Relaxed structures from a DFT study of Hf(NEtMe)4 adsorbed on TiN(111), with a full layer of O in the places of the next N, and H on one O in three

They can include metastable forms and reference structures, such as a clean host or a free molecule. Learned potentials proposed many of the starting structures, and made any amorphous part.

The free adsorbate (C12H32HfN4), relaxed in r2SCAN+rVV10:
49
C12H32HfN4
Hf -0.146 0.144 0.118
C -3.309 -1.948 -0.866
C -2.026 -1.374 -1.462
N -1.75 0.014 -1.121
C -2.713 0.952 -1.647
H -3.293 -1.859 0.221
H -4.191 -1.427 -1.24
H -3.413 -3.003 -1.126
H -2.042 -1.497 -2.558
H -1.182 -1.993 -1.111
H -2.419 1.97 -1.388
H -2.785 0.887 -2.743
H -3.723 0.798 -1.245
C 3.742 0.464 -0.772
C 2.734 -0.467 -0.102
N 1.48 -0.644 -0.821
C 1.631 -1.3 -2.1
H 3.319 1.461 -0.906
H 4.049 0.088 -1.749
H 4.64 0.554 -0.157
H 3.206 -1.448 0.072
H 2.507 -0.066 0.897
H 2.202 -0.702 -2.823
H 0.652 -1.489 -2.545
H 2.148 -2.266 -1.998
C 0.674 2.711 -1.729
C 0.712 3.119 -0.265
N 0.194 2.1 0.632
C 0.134 2.605 1.99
H -0.35 2.544 -2.068
H 1.241 1.793 -1.902
H 1.111 3.493 -2.353
H 1.747 3.382 0.016
H 0.127 4.045 -0.137
H -0.215 1.836 2.681
H -0.544 3.468 2.072
H 1.122 2.94 2.341
C 1.048 -2.706 1.99
C -0.247 -2.108 2.503
N -0.625 -0.893 1.815
C -1.839 -0.331 2.385
H 1.259 -3.648 2.497
H 1.886 -2.031 2.167
H 0.994 -2.897 0.915
H -0.15 -1.907 3.583
H -1.057 -2.853 2.413
H -1.69 0 3.424
H -2.669 -1.054 2.385
H -2.18 0.544 1.816

A slab (C12H39HfN67O42Ti84), relaxed in rev-vdW-DF2 with the first 84 atoms held:
245
Lattice="13.7076 0 0 -6.8538 11.8711 0 0 0 34.0476" pbc="T T F"
O 4.569 0 5.007
O 1.631 0.566 5.007
O 12.402 1.131 5.007
O 9.465 1.696 5.007
O 6.527 2.261 5.007
O 3.59 2.826 5.007
O 0.653 3.392 5.007
O -2.284 3.956 5.007
O 8.486 4.522 5.007
O 5.549 5.087 5.007
O 2.611 5.653 5.007
O -0.327 6.219 5.007
O -3.264 6.784 5.007
O 7.506 7.348 5.007
O 4.569 7.914 5.007
O 1.632 8.479 5.007
O -1.306 9.045 5.007
O -4.243 9.61 5.007
O 6.527 10.175 5.007
O 3.59 10.741 5.007
O 0.653 11.306 5.007
Ti 9.139 0 5.958
Ti 6.201 0.566 5.958
Ti 3.264 1.131 5.958
Ti 0.327 1.696 5.958
Ti 11.097 2.261 5.958
Ti 8.159 2.826 5.958
Ti 5.222 3.392 5.958
Ti 2.284 3.956 5.958
Ti -0.653 4.522 5.958
Ti 10.117 5.087 5.958
Ti 7.18 5.653 5.958
Ti 4.243 6.219 5.958
Ti 1.306 6.784 5.958
Ti -1.632 7.348 5.958
Ti -4.569 7.914 5.958
Ti 6.201 8.479 5.958
Ti 3.264 9.045 5.958
Ti 0.327 9.61 5.958
Ti -2.611 10.175 5.958
Ti -5.549 10.741 5.958
Ti 5.222 11.306 5.958
N 0 0 7.18
N 10.77 0.566 7.18
N 7.833 1.131 7.18
N 4.896 1.696 7.18
N 1.959 2.261 7.18
N -0.979 2.826 7.18
N 9.791 3.392 7.18
N 6.854 3.956 7.18
N 3.917 4.522 7.18
N 0.979 5.087 7.18
N -1.959 5.653 7.18
N 8.812 6.219 7.18
N 5.875 6.784 7.18
N 2.937 7.348 7.18
N 0 7.914 7.18
N -2.937 8.479 7.18
N 7.833 9.045 7.18
N 4.896 9.61 7.18
N 1.959 10.175 7.18
N -0.979 10.741 7.18
N -3.917 11.306 7.18
Ti 4.569 0 8.401
Ti 1.631 0.566 8.401
Ti 12.402 1.131 8.401
Ti 9.465 1.696 8.401
Ti 6.527 2.261 8.401
Ti 3.59 2.826 8.401
Ti 0.653 3.392 8.401
Ti -2.284 3.956 8.401
Ti 8.486 4.522 8.401
Ti 5.549 5.087 8.401
Ti 2.611 5.653 8.401
Ti -0.327 6.219 8.401
Ti -3.264 6.784 8.401
Ti 7.506 7.348 8.401
Ti 4.569 7.914 8.401
Ti 1.632 8.479 8.401
Ti -1.306 9.045 8.401
Ti -4.243 9.61 8.401
Ti 6.527 10.175 8.401
Ti 3.59 10.741 8.401
Ti 0.653 11.306 8.401
N 9.137 0.002 9.626
N 6.207 0.565 9.626
N 3.267 1.126 9.627
N 0.326 1.697 9.626
N 11.104 2.261 9.626
N 8.161 2.822 9.625
N 5.22 3.393 9.626
N 2.291 3.957 9.627
N -0.65 4.518 9.625
N 10.116 5.089 9.625
N 7.187 5.652 9.626
N 4.244 6.214 9.626
N 1.304 6.785 9.626
N -1.625 7.35 9.626
N -4.567 7.911 9.625
N 6.2 8.48 9.625
N 3.27 9.046 9.627
N 0.329 9.606 9.626
N -2.611 10.178 9.627
N -5.542 10.74 9.626
N 5.224 11.301 9.626
Ti 10.775 0.561 10.847
Ti 1.963 2.259 10.849
Ti 9.795 3.39 10.846
Ti 0.984 5.085 10.85
Ti -1.953 5.652 10.848
Ti 5.88 6.779 10.848
Ti 2.94 7.347 10.849
Ti -2.931 8.476 10.849
Ti 7.837 9.043 10.849
Ti -6.848 11.868 10.848
Ti 7.836 1.129 10.867
Ti 4.902 1.692 10.851
Ti -0.974 2.825 10.866
Ti 6.859 3.955 10.851
Ti 3.921 4.521 10.867
Ti 8.818 6.221 10.863
Ti 0.005 7.914 10.868
Ti 4.902 9.606 10.864
Ti 1.964 10.174 10.853
Ti -0.975 10.74 10.851
Ti -3.914 11.304 10.865
N 1.646 0.553 12.082
N 12.408 1.139 12.078
N 9.458 1.69 12.077
N 6.541 2.252 12.081
N 3.595 2.836 12.082
N 0.644 3.386 12.082
N -2.27 3.947 12.078
N 8.489 4.528 12.081
N 5.54 5.082 12.082
N 2.624 5.642 12.084
N -0.321 6.228 12.084
N -3.273 6.778 12.08
N 7.521 7.336 12.081
N 4.574 7.924 12.082
N 1.624 8.473 12.082
N -1.293 9.034 12.082
N -4.236 9.621 12.083
N 6.519 10.169 12.08
N 3.598 10.733 12.085
N 0.66 11.316 12.084
N -2.286 11.867 12.085
Ti 6.155 0.547 13.279
Ti 3.283 1.206 13.266
Ti 0.389 1.641 13.261
Ti 11.026 2.233 13.261
Ti 8.171 2.877 13.28
Ti 5.286 3.34 13.262
Ti 2.209 3.926 13.27
Ti -0.636 4.599 13.271
Ti 10.178 5.033 13.254
Ti 7.107 5.621 13.268
Ti 4.263 6.296 13.268
Ti 1.371 6.729 13.266
Ti -1.708 7.32 13.269
Ti -4.551 7.991 13.266
Ti 6.267 8.424 13.259
Ti 3.187 9.019 13.269
Ti 0.346 9.684 13.262
Ti -2.544 10.123 13.265
Ti -5.625 10.712 13.268
Ti 5.236 11.381 13.26
Ti 2.331 11.837 13.283
O 10.778 0.57 14.29
O 4.897 1.692 14.291
O 1.964 2.255 14.297
O 9.8 3.385 14.276
O 6.861 3.953 14.3
O 0.985 5.084 14.298
O -1.958 5.647 14.299
O 5.883 6.779 14.295
O 2.944 7.347 14.297
O -2.931 8.478 14.297
O 7.838 9.041 14.296
O 1.966 10.174 14.302
O -0.975 10.736 14.294
O -6.852 11.868 14.301
O 7.855 1.141 14.438
O -0.975 2.821 14.402
O 3.922 4.519 14.408
O 8.817 6.214 14.405
O 0.004 7.911 14.408
O 4.904 9.597 14.397
O -3.912 11.301 14.408
H -0.957 2.785 15.376
H 3.921 4.52 15.381
H 8.814 6.212 15.378
H 0.007 7.901 15.381
H 4.926 9.576 15.369
H -3.917 11.291 15.381
H 7.908 1.181 15.476
H 0.345 11.151 16.097
H 5.755 1.714 16.338
H 5.046 11.471 16.387
H 10.337 4.809 16.54
H 3.384 10.933 16.667
H -0.37 1.165 16.794
H 10.27 3.079 16.809
H 8.762 4.023 16.834
H 6.762 2.993 17.031
C 9.822 4.038 17.132
C 0.456 11.489 17.14
N 7.622 1.073 17.18
C 6.438 1.95 17.171
C 4.319 11.216 17.177
H -1.14 2.677 17.398
H 1.346 10.942 17.522
H -1.689 11.47 17.524
C -0.619 1.749 17.694
H 4.7 10.33 17.731
H -0.866 9.931 17.826
C -0.768 11.023 17.925
N 10.957 0.464 18.081
H 5.855 1.896 18.11
H 0.328 2.04 18.174
Hf 9.172 1.288 18.616
C 10 4.279 18.622
C 12.209 0.951 18.664
H 11.07 4.5 18.837
H 9.443 5.193 18.921
H -0.695 11.265 18.993
H 12.79 0.089 19.053
N 9.566 3.142 19.418
H 2.882 9.818 19.413
H 11.974 1.587 19.536
N 8.496 0.293 20.264
H 7.079 1.881 20.272
C 3.118 10.162 20.431
H 4.041 10.757 20.38
C 7.345 0.975 20.846
C 9.719 3.42 20.837
H 6.446 0.328 20.877
C 1.971 10.968 21.019
H 10.768 3.696 21.078
H 3.311 9.275 21.052
H 1.069 10.32 21.087
H 9.083 4.268 21.161
H 9.46 2.543 21.444
H 7.547 1.304 21.886
H 2.214 11.245 22.068

A slab (C12H39HfN67O42Ti84), relaxed in vdW-DF2 with the first 84 atoms held:
245
Lattice="14.0279 0 0 -7.014 12.1485 0 0 0 34.8432" pbc="T T F"
O 4.676 0 5.124
O 1.669 0.579 5.124
O 12.692 1.157 5.124
O 9.686 1.736 5.124
O 6.68 2.314 5.124
O 3.674 2.892 5.124
O 0.668 3.471 5.124
O -2.338 4.049 5.124
O 8.684 4.628 5.124
O 5.678 5.206 5.124
O 2.672 5.785 5.124
O -0.334 6.364 5.124
O -3.34 6.942 5.124
O 7.682 7.52 5.124
O 4.676 8.099 5.124
O 1.67 8.677 5.124
O -1.336 9.256 5.124
O -4.342 9.835 5.124
O 6.68 10.413 5.124
O 3.674 10.992 5.124
O 0.668 11.57 5.124
Ti 9.352 0 6.098
Ti 6.346 0.579 6.098
Ti 3.34 1.157 6.098
Ti 0.334 1.736 6.098
Ti 11.356 2.314 6.098
Ti 8.35 2.892 6.098
Ti 5.344 3.471 6.098
Ti 2.338 4.049 6.098
Ti -0.668 4.628 6.098
Ti 10.354 5.206 6.098
Ti 7.348 5.785 6.098
Ti 4.342 6.364 6.098
Ti 1.336 6.942 6.098
Ti -1.67 7.52 6.098
Ti -4.676 8.099 6.098
Ti 6.346 8.677 6.098
Ti 3.34 9.256 6.098
Ti 0.334 9.835 6.098
Ti -2.672 10.413 6.098
Ti -5.678 10.992 6.098
Ti 5.344 11.57 6.098
N 0 0 7.348
N 11.022 0.579 7.348
N 8.016 1.157 7.348
N 5.01 1.736 7.348
N 2.005 2.314 7.348
N -1.002 2.892 7.348
N 10.02 3.471 7.348
N 7.014 4.049 7.348
N 4.008 4.628 7.348
N 1.002 5.206 7.348
N -2.004 5.785 7.348
N 9.018 6.364 7.348
N 6.013 6.942 7.348
N 3.006 7.52 7.348
N 0 8.099 7.348
N -3.006 8.677 7.348
N 8.016 9.256 7.348
N 5.01 9.835 7.348
N 2.005 10.413 7.348
N -1.002 10.992 7.348
N -4.008 11.57 7.348
Ti 4.676 0 8.597
Ti 1.669 0.579 8.597
Ti 12.692 1.157 8.597
Ti 9.686 1.736 8.597
Ti 6.68 2.314 8.597
Ti 3.674 2.892 8.597
Ti 0.668 3.471 8.597
Ti -2.338 4.049 8.597
Ti 8.684 4.628 8.597
Ti 5.678 5.206 8.597
Ti 2.672 5.785 8.597
Ti -0.334 6.364 8.597
Ti -3.34 6.942 8.597
Ti 7.682 7.52 8.597
Ti 4.676 8.099 8.597
Ti 1.67 8.677 8.597
Ti -1.336 9.256 8.597
Ti -4.342 9.835 8.597
Ti 6.68 10.413 8.597
Ti 3.674 10.992 8.597
Ti 0.668 11.57 8.597
N 0.333 1.738 9.85
N 11.363 2.314 9.85
N 8.352 2.887 9.849
N -0.666 4.623 9.849
N 10.352 5.209 9.85
N -4.674 8.095 9.849
N -5.67 10.992 9.85
N 5.345 11.564 9.85
N 9.35 0.002 9.85
N 6.353 0.579 9.85
N 3.342 1.152 9.85
N 5.342 3.473 9.85
N 2.345 4.05 9.851
N 7.355 5.785 9.851
N 4.343 6.359 9.85
N 1.334 6.944 9.851
N -1.662 7.522 9.85
N 6.344 8.679 9.85
N 3.346 9.257 9.851
N 0.336 9.83 9.85
N -2.673 10.415 9.851
Ti 11.026 0.575 11.094
Ti 8.02 1.156 11.127
Ti 5.016 1.732 11.095
Ti 2.01 2.312 11.095
Ti -0.996 2.892 11.126
Ti 10.024 3.47 11.092
Ti 7.02 4.047 11.096
Ti 4.012 4.628 11.127
Ti 1.008 5.205 11.096
Ti -1.998 5.784 11.094
Ti 9.023 6.366 11.125
Ti 6.017 6.939 11.095
Ti 3.01 7.519 11.096
Ti 0.006 8.099 11.128
Ti -3.001 8.674 11.095
Ti 8.021 9.255 11.096
Ti 5.016 9.831 11.126
Ti 2.01 10.413 11.1
Ti -0.997 10.99 11.096
Ti -4.005 11.569 11.126
Ti -7.008 12.145 11.094
N 1.683 0.568 12.365
N 12.699 1.165 12.36
N 9.68 1.73 12.361
N 6.693 2.306 12.363
N 3.679 2.901 12.364
N 0.662 3.467 12.365
N -2.325 4.042 12.36
N 8.688 4.635 12.362
N 5.672 5.202 12.364
N 2.684 5.776 12.366
N -0.328 6.372 12.366
N -3.346 6.938 12.363
N 7.694 7.511 12.365
N 4.681 8.108 12.366
N 1.664 8.673 12.367
N -1.325 9.247 12.364
N -4.336 9.843 12.365
N 6.674 10.407 12.363
N 3.682 10.984 12.367
N 0.676 11.58 12.367
N -2.342 12.144 12.364
Ti 6.275 0.553 13.581
Ti 3.362 1.247 13.582
Ti 0.407 1.674 13.576
Ti 11.272 2.284 13.575
Ti 8.368 2.97 13.586
Ti 5.417 3.412 13.572
Ti 2.251 4.017 13.583
Ti -0.649 4.719 13.584
Ti 10.425 5.145 13.568
Ti 7.262 5.751 13.583
Ti 4.363 6.455 13.582
Ti 1.41 6.88 13.579
Ti -1.757 7.488 13.582
Ti -4.656 8.189 13.582
Ti 6.42 8.616 13.577
Ti 3.252 9.227 13.584
Ti 0.356 9.924 13.58
Ti -2.598 10.351 13.577
Ti -5.766 10.961 13.584
Ti 5.364 11.658 13.571
Ti 2.402 12.098 13.593
O 11.033 0.583 14.598
O 5.013 1.731 14.6
O 2.01 2.309 14.606
O 10.028 3.466 14.589
O 7.022 4.047 14.605
O 1.008 5.204 14.607
O -2.002 5.78 14.608
O 6.02 6.938 14.606
O 3.012 7.519 14.607
O -3 8.676 14.607
O 8.022 9.254 14.607
O 2.01 10.413 14.613
O -1 10.985 14.599
O -7.012 12.146 14.607
O 8.029 1.168 14.749
O -0.997 2.89 14.715
O 4.014 4.624 14.723
O 9.024 6.359 14.721
O 0.004 8.096 14.723
O 5.018 9.829 14.719
O -4.001 11.567 14.724
H 8.044 1.215 15.736
H -0.993 2.862 15.686
H 4.017 4.623 15.693
H 9.03 6.35 15.691
H 0.007 8.091 15.694
H 5.026 9.823 15.69
H -3.999 11.562 15.695
H 5.9 2.219 16.729
H 4.285 11.628 16.728
H -0.384 11.89 16.656
H 10.612 4.87 17.027
H 13.124 0.816 17.062
H 10.341 3.156 17.263
H 8.964 4.26 17.268
H 2.721 11.142 17.353
H 12.53 2.401 17.615
H 6.992 3.328 17.563
C 10.005 4.149 17.582
C 6.457 2.381 17.657
C 3.738 11.411 17.651
C -0.187 12.071 17.717
N 7.423 1.28 17.911
C 12.989 1.459 17.934
H 0.567 11.328 18.013
H 4.192 10.53 18.137
H 4.715 0.291 18.174
H -0.049 1.684 18.342
H -1.804 10.748 18.288
H 5.724 2.49 18.47
C -1.49 11.777 18.491
N 10.745 0.418 18.565
C 12.103 0.793 19.015
C 10.167 4.365 19.091
Hf 9.049 1.382 19.267
H 11.242 4.438 19.336
H 9.732 5.341 19.359
H 5.607 12.044 19.392
H -1.358 11.888 19.569
H 12.013 1.481 19.863
N 9.542 3.31 19.916
H 2.922 10.291 20.312
N 8.415 0.416 20.996
H 6.857 1.877 20.954
C 9.576 3.708 21.338
C 3.072 10.695 21.316
H 3.933 11.364 21.287
H 8.997 4.627 21.509
H 6.369 0.318 21.63
C 7.2 1.035 21.567
H 10.607 3.907 21.67
C 1.817 11.417 21.82
H 0.987 10.694 21.879
H 9.17 2.922 21.974
H 3.308 9.864 21.985
H 7.382 1.422 22.581
H 1.993 11.758 22.854

A slab (C12H39HfN67O42Ti84), relaxed in rev-vdW-DF2 with the first 84 atoms held:
245
Lattice="13.7076 0 0 -6.8538 11.8711 0 0 0 34.0476" pbc="T T F"
O 4.569 0 5.007
O 1.631 0.566 5.007
O 12.402 1.131 5.007
O 9.465 1.696 5.007
O 6.527 2.261 5.007
O 3.59 2.826 5.007
O 0.653 3.392 5.007
O -2.284 3.956 5.007
O 8.486 4.522 5.007
O 5.549 5.087 5.007
O 2.611 5.653 5.007
O -0.327 6.219 5.007
O -3.264 6.784 5.007
O 7.506 7.348 5.007
O 4.569 7.914 5.007
O 1.632 8.479 5.007
O -1.306 9.045 5.007
O -4.243 9.61 5.007
O 6.527 10.175 5.007
O 3.59 10.741 5.007
O 0.653 11.306 5.007
Ti 9.139 0 5.958
Ti 6.201 0.566 5.958
Ti 3.264 1.131 5.958
Ti 0.327 1.696 5.958
Ti 11.097 2.261 5.958
Ti 8.159 2.826 5.958
Ti 5.222 3.392 5.958
Ti 2.284 3.956 5.958
Ti -0.653 4.522 5.958
Ti 10.117 5.087 5.958
Ti 7.18 5.653 5.958
Ti 4.243 6.219 5.958
Ti 1.306 6.784 5.958
Ti -1.632 7.348 5.958
Ti -4.569 7.914 5.958
Ti 6.201 8.479 5.958
Ti 3.264 9.045 5.958
Ti 0.327 9.61 5.958
Ti -2.611 10.175 5.958
Ti -5.549 10.741 5.958
Ti 5.222 11.306 5.958
N 0 0 7.18
N 10.77 0.566 7.18
N 7.833 1.131 7.18
N 4.896 1.696 7.18
N 1.959 2.261 7.18
N -0.979 2.826 7.18
N 9.791 3.392 7.18
N 6.854 3.956 7.18
N 3.917 4.522 7.18
N 0.979 5.087 7.18
N -1.959 5.653 7.18
N 8.812 6.219 7.18
N 5.875 6.784 7.18
N 2.937 7.348 7.18
N 0 7.914 7.18
N -2.937 8.479 7.18
N 7.833 9.045 7.18
N 4.896 9.61 7.18
N 1.959 10.175 7.18
N -0.979 10.741 7.18
N -3.917 11.306 7.18
Ti 4.569 0 8.401
Ti 1.631 0.566 8.401
Ti 12.402 1.131 8.401
Ti 9.465 1.696 8.401
Ti 6.527 2.261 8.401
Ti 3.59 2.826 8.401
Ti 0.653 3.392 8.401
Ti -2.284 3.956 8.401
Ti 8.486 4.522 8.401
Ti 5.549 5.087 8.401
Ti 2.611 5.653 8.401
Ti -0.327 6.219 8.401
Ti -3.264 6.784 8.401
Ti 7.506 7.348 8.401
Ti 4.569 7.914 8.401
Ti 1.632 8.479 8.401
Ti -1.306 9.045 8.401
Ti -4.243 9.61 8.401
Ti 6.527 10.175 8.401
Ti 3.59 10.741 8.401
Ti 0.653 11.306 8.401
N 9.138 0.002 9.627
N 6.208 0.566 9.628
N 3.266 1.128 9.625
N 0.327 1.694 9.628
N 11.105 2.263 9.627
N 8.161 2.822 9.627
N 5.218 3.394 9.627
N 2.288 3.955 9.628
N -0.65 4.522 9.628
N 10.119 5.088 9.625
N 7.185 5.651 9.622
N 4.247 6.217 9.628
N 1.31 6.782 9.628
N -1.629 7.351 9.629
N -4.566 7.912 9.625
N 6.203 8.48 9.626
N 3.27 9.044 9.626
N 0.329 9.603 9.626
N -2.608 10.178 9.622
N -5.543 10.74 9.626
N 5.223 11.303 9.622
Ti 10.777 0.571 10.85
Ti 4.901 1.699 10.847
Ti 1.963 2.265 10.85
Ti 9.801 3.387 10.845
Ti 6.849 3.952 10.846
Ti -1.949 5.647 10.846
Ti 2.938 7.345 10.848
Ti 7.839 9.044 10.835
Ti 1.961 10.169 10.849
Ti -0.966 10.735 10.848
Ti 7.839 1.13 10.872
Ti -0.964 2.824 10.861
Ti 3.917 4.527 10.862
Ti 0.985 5.086 10.86
Ti 8.814 6.224 10.867
Ti 5.888 6.779 10.852
Ti 0.005 7.905 10.861
Ti -2.933 8.486 10.851
Ti 4.907 9.608 10.867
Ti -3.913 11.299 10.869
Ti 6.854 11.864 10.851
N 1.642 0.556 12.07
N 12.405 1.135 12.084
N 9.457 1.691 12.083
N 6.54 2.25 12.083
N 3.595 2.826 12.089
N 0.639 3.382 12.087
N -2.282 3.955 12.088
N 8.492 4.529 12.067
N 5.548 5.084 12.085
N 2.632 5.64 12.089
N -0.32 6.236 12.087
N -3.267 6.78 12.068
N 7.51 7.353 12.072
N 4.579 7.92 12.072
N 1.636 8.478 12.09
N -1.296 9.042 12.085
N -4.241 9.606 12.074
N 6.539 10.17 12.074
N 3.601 10.731 12.07
N 0.661 11.316 12.085
N -2.288 11.866 12.07
Ti 6.125 0.536 13.268
Ti 3.278 1.148 13.299
Ti 0.379 1.631 13.259
Ti 11.023 2.232 13.262
Ti 8.178 2.908 13.261
Ti 5.287 3.339 13.259
Ti 2.206 3.919 13.265
Ti -0.638 4.608 13.261
Ti 10.132 5.075 13.303
Ti 7.158 5.643 13.278
Ti 4.279 6.292 13.27
Ti 1.382 6.732 13.263
Ti -1.709 7.334 13.264
Ti -4.552 7.925 13.25
Ti 6.21 8.454 13.252
Ti 3.242 9.04 13.3
Ti 0.345 9.685 13.262
Ti -2.59 10.16 13.281
Ti -5.552 10.749 13.255
Ti 5.232 11.331 13.269
Ti 2.354 11.816 13.264
O 10.785 0.56 14.302
O 4.9 1.694 14.306
O 1.963 2.246 14.306
O 9.799 3.394 14.304
O 6.859 3.96 14.301
O 0.986 5.085 14.302
O -1.962 5.656 14.304
O 8.808 6.213 14.27
O 5.902 6.787 14.327
O 2.957 7.351 14.309
O -2.938 8.49 14.311
O 4.91 9.608 14.287
O 1.97 10.17 14.308
O -0.975 10.733 14.303
O -3.902 11.303 14.301
O 6.852 11.839 14.32
O 7.84 1.129 14.406
O -0.974 2.827 14.409
O 3.92 4.517 14.41
O 0.008 7.909 14.409
O 7.867 9.036 14.644
H 7.837 1.129 15.377
H -0.991 2.873 15.379
H 3.908 4.495 15.381
H 0.033 7.896 15.381
H 5.38 9.585 15.646
H 8.469 6.803 15.664
H -4.249 11.094 15.765
H -3.216 7.694 16.318
H 0.477 0.313 16.378
H 1.959 1.255 16.41
H 8.584 4.303 16.387
H -2.096 9.951 16.425
H 3.859 8.332 16.523
H -3.382 5.962 16.55
H 5.358 7.443 16.638
H 6.738 5.984 16.742
N 8.512 7.076 16.695
Hf 7.778 9.217 16.7
N 5.577 9.535 16.734
H 5.319 11.64 16.718
N -4.61 11.048 16.789
C 1.432 0.427 16.91
C -3.728 6.935 16.925
H 3.821 10.71 16.851
C 4.811 8.29 17.082
C 4.869 10.758 17.193
H 3.917 0.309 17.335
C 8.274 4.636 17.388
C 7.655 6.03 17.35
C -2.363 10.111 17.48
C -3.388 11.216 17.633
H 7.513 3.93 17.753
H -2.717 9.171 17.92
H 1.273 0.671 17.969
H -3.458 7.042 17.98
H -1.444 10.401 18.011
H 9.137 4.582 18.068
H 4.894 10.861 18.285
H 7.379 6.365 18.359
C 4.565 8.08 18.565
H 7.051 10.877 18.599
H 4.064 7.112 18.71
H -3.711 11.312 18.682
N 7.984 8.97 18.773
H 3.907 8.854 18.987
H 5.506 8.069 19.129
H 9.07 7.277 19.341
C 7.431 10.183 19.367
C 8.622 8.162 19.805
H 6.571 9.984 20.035
H -5.518 10.743 19.952
H -4.244 8.739 20.251
H 6.89 7.062 20.566
C 7.717 7.681 20.945
H 7.286 8.511 21.522
H 8.305 7.066 21.642
